Relaxed point defects in W2TeI2 (Cmcm)

Each is one defect in a periodic cell, named by the atoms that it adds and removes. Nearby atoms may have rearranged, and its site needn't be the most stable one. Unless it was free, the lattice is the bulk crystal's, which may come from another functional.

Te in place of one I atom (I47Te25W48, charge -1), relaxed in r2SCAN+rVV10:
120
Lattice="0 -14.4696 0 0 -7.2348 13.4424 -18.524 0 0" pbc="T T T"
W -18.488 -12.751 0.723
W -9.269 -9.146 0.732
W -18.522 -5.521 0.721
W -9.267 -1.91 0.73
Te -15.719 -12.676 0.786
I -2.837 -12.661 0.802
I -12.105 -9.043 0.809
I -6.431 -9.042 0.806
I -15.679 -5.423 0.798
I -2.838 -5.414 0.798
I -12.102 -1.808 0.806
I -6.428 -1.805 0.804
W -17.151 -14.993 1.227
W -1.317 -15.017 1.226
W -10.606 -11.401 1.25
W -7.931 -11.401 1.245
W -17.185 -7.78 1.237
W -1.338 -7.777 1.237
W -10.602 -4.166 1.244
W -7.928 -4.165 1.243
Te -9.266 -13.737 1.778
Te -18.519 -10.105 1.766
Te -9.263 -6.5 1.777
Te -18.493 -2.882 1.755
I -15.266 -15.776 3.393
I -3.228 -15.765 3.363
Te -18.504 -13.735 3.366
I -12.498 -12.136 3.378
I -6.036 -12.143 3.37
Te -9.262 -10.114 3.372
I -15.28 -8.525 3.363
I -3.241 -8.525 3.363
Te 0.002 -6.496 3.359
I -12.5 -4.904 3.367
I -6.034 -4.907 3.369
Te -9.264 -2.88 3.371
Te -9.26 -13.735 4.969
Te -18.518 -10.113 4.957
Te -9.263 -6.5 4.969
Te -18.514 -2.877 4.951
W -17.176 -15.017 5.488
W -1.327 -15.017 5.486
W -10.602 -11.401 5.497
W -7.925 -11.399 5.501
W -17.182 -7.779 5.488
W -1.334 -7.781 5.488
W -10.602 -4.166 5.499
W -7.927 -4.165 5.502
I -12.102 -16.274 5.928
I -6.426 -16.273 5.933
I -15.679 -12.651 5.916
I -2.832 -12.653 5.912
I -12.101 -9.038 5.929
I -6.426 -9.036 5.932
I -15.681 -5.413 5.91
I -2.837 -5.415 5.912
W -9.265 -16.381 6.007
W -18.516 -12.762 5.991
W -9.264 -9.147 6.006
W -18.521 -5.525 5.991
W -18.517 -16.168 7.446
W -18.52 -8.928 7.448
I -15.679 -16.277 7.534
I -2.832 -16.278 7.522
I -12.102 -12.661 7.529
I -6.425 -12.659 7.533
W -9.264 -12.552 7.457
I -15.68 -9.038 7.526
I -2.835 -9.044 7.524
I -12.103 -5.424 7.529
I -6.426 -5.423 7.534
W -9.266 -5.316 7.457
W -1.33 -13.913 7.948
W -1.334 -6.68 7.947
W -10.604 -17.533 7.963
W -7.929 -17.533 7.965
W -17.181 -13.912 7.951
W -10.603 -10.3 7.962
W -7.927 -10.298 7.964
W -17.179 -6.673 7.952
Te -0.002 -18.816 8.481
Te -9.268 -15.199 8.495
Te -18.52 -11.579 8.483
Te -9.267 -7.964 8.494
I -15.269 -5.918 10.048
Te -9.27 -18.818 10.094
I -12.498 -16.79 10.094
I -6.034 -16.792 10.097
Te -18.521 -15.194 10.082
I -15.275 -13.172 10.081
I -3.236 -13.164 10.08
Te -9.265 -11.584 10.093
I -12.496 -9.556 10.09
I -6.032 -9.555 10.094
Te -18.511 -7.954 10.071
I -3.231 -5.931 10.076
Te -18.515 -18.801 11.673
Te -9.27 -15.198 11.687
Te -18.518 -11.578 11.676
Te -9.268 -7.963 11.686
W -10.607 -17.534 12.222
W -7.933 -17.534 12.22
W -17.183 -13.914 12.21
W -1.334 -13.91 12.211
W -10.603 -10.297 12.218
W -7.929 -10.297 12.218
W -17.158 -6.651 12.216
W -1.323 -6.674 12.211
I -2.837 -16.271 12.648
I -15.661 -9.021 12.633
I -2.829 -9.042 12.638
I -12.11 -19.886 12.671
I -6.434 -19.893 12.656
W -9.273 -19.788 12.733
I -15.692 -16.276 12.653
W 0.001 -16.169 12.727
I -12.1 -12.657 12.653
I -6.428 -12.656 12.655
W -9.265 -12.553 12.732
W -18.501 -8.923 12.715
